Relaxed crystal structures

BaAs2O6 (Fd-3m), relaxed in r2SCAN:
{"group": "Fd-3m", "origin": 2, "cell": {"a": 9.516}, "sites": [["Ba", "8b", 0.375, 0.375, 0.375], ["As", "16c", 0, 0, 0], ["O", "48f", 0.3247, 0.125, 0.125]]}

BaAs2O6 (P4132), relaxed in r2SCAN:
{"group": "P4_132", "cell": {"a": 7.798}, "sites": [["Ba", "4a", 0.375, 0.375, 0.375], ["As", "8c", 0.1153, 0.1153, 0.1153], ["O", "12d", 0.125, 0.1008, 0.3508], ["O", "12d", 0.125, 0.8796, 0.1296]]}

BaTe2O7 (C2/c), relaxed in r2SCAN:
{"group": "C2/c", "cell": {"a": 11.308, "b": 9.939, "c": 5.658, "beta": 123.63}, "sites": [["Ba", "4e", 0, 0.3236, 0.25], ["Te", "8f", 0.8052, 0.106, 0.5071], ["O", "4e", 0, 0.8168, 0.25], ["O", "8f", 0.7534, 0.2795, 0.2885], ["O", "8f", 0.875, 0.0438, 0.2732], ["O", "8f", 0.6313, 0.0392, 0.2521]]}

BaW2O7 (C2/c), relaxed in r2SCAN:
{"group": "C2/c", "cell": {"a": 11.39, "b": 10.158, "c": 5.664, "beta": 124.26}, "sites": [["Ba", "4e", 0, 0.32, 0.25], ["W", "8f", 0.8044, 0.104, 0.5436], ["O", "4e", 0, 0.8244, 0.25], ["O", "8f", 0.7494, 0.2813, 0.2816], ["O", "8f", 0.8626, 0.0388, 0.277], ["O", "8f", 0.6339, 0.0466, 0.2671]]}

BaRe2O7 (C2/c), relaxed in r2SCAN:
{"group": "C2/c", "cell": {"a": 11.292, "b": 9.507, "c": 5.697, "beta": 124.79}, "sites": [["Ba", "4e", 0, 0.2897, 0.25], ["Re", "8f", 0.7982, 0.1197, 0.5244], ["O", "4e", 0, 0.813, 0.25], ["O", "8f", 0.7585, 0.2871, 0.2578], ["O", "8f", 0.8639, 0.0297, 0.2796], ["O", "8f", 0.6301, 0.0525, 0.2639]]}

SrRe2O7 (C2/c), no spin, relaxed in r2SCAN:
{"group": "C2/c", "cell": {"a": 11.038, "b": 9.451, "c": 5.528, "beta": 124.53}, "sites": [["Sr", "4e", 0, 0.2907, 0.25], ["Re", "8f", 0.797, 0.1198, 0.5162], ["O", "4e", 0, 0.809, 0.25], ["O", "8f", 0.7596, 0.2908, 0.2514], ["O", "8f", 0.866, 0.035, 0.2675], ["O", "8f", 0.625, 0.0553, 0.2449]]}

BaAs2O6 (R3), relaxed in r2SCAN:
{"group": "R3", "cell": {"a": 12.682, "c": 7.787}, "sites": [["Ba", "9b", 0.7764, 0.8871, 0.9013], ["As", "9b", 0.7259, 0.7887, 0.4437], ["As", "9b", 0.6114, 0.8805, 0.2348], ["O", "9b", 0.7565, 0.88, 0.2511], ["O", "9b", 0.242, 0.1208, 0.765], ["O", "9b", 0.86, 0.777, 0.4137], ["O", "9b", 0.1308, 0.2012, 0.5759], ["O", "9b", 0.3378, 0.0347, 0.976], ["O", "9b", 0.6779, 0.9936, 0.0672]]}

BaAs2O6 (P4132), relaxed in PBEsol:
{"group": "P4_132", "cell": {"a": 7.785}, "sites": [["Ba", "4a", 0.375, 0.375, 0.375], ["As", "8c", 0.1149, 0.1149, 0.1149], ["O", "12d", 0.125, 0.1016, 0.3516], ["O", "12d", 0.125, 0.878, 0.128]]}

BaTe2O7 (P2/c), relaxed in r2SCAN:
{"group": "P2/c", "cell": {"a": 5.889, "b": 5.017, "c": 9.758, "beta": 90.96}, "sites": [["Ba", "2e", 0, 0.1944, 0.25], ["Te", "4g", 0.4254, 0.2534, 0.5752], ["O", "2f", 0.5, 0.9179, 0.25], ["O", "4g", 0.1484, 0.3516, 0.6348], ["O", "4g", 0.2988, 0.0741, 0.9954], ["O", "4g", 0.3926, 0.4293, 0.393]]}

BaTe2O7 (Cmcm), relaxed in r2SCAN:
{"group": "Cmcm", "cell": {"a": 5.503, "b": 13.489, "c": 7.21}, "sites": [["Ba", "4c", 0, 0.2811, 0.25], ["Te", "4a", 0, 0, 0], ["Te", "4c", 0, 0.5941, 0.25], ["O", "16h", 0.2349, 0.1029, 0.0588], ["O", "4c", 0, 0.9473, 0.25], ["O", "4c", 0, 0.7298, 0.25], ["O", "4c", 0, 0.4624, 0.25]]}

BaTe2O7 (Imma), relaxed in r2SCAN:
{"group": "Imma", "cell": {"a": 7.349, "b": 10.37, "c": 7.6}, "sites": [["Ba", "4d", 0.25, 0.25, 0.75], ["Te", "4c", 0.25, 0.25, 0.25], ["Te", "4b", 0, 0, 0.5], ["O", "4e", 0, 0.25, 0.157], ["O", "8h", 0, 0.4276, 0.7173], ["O", "16j", 0.1974, 0.3758, 0.4296]]}
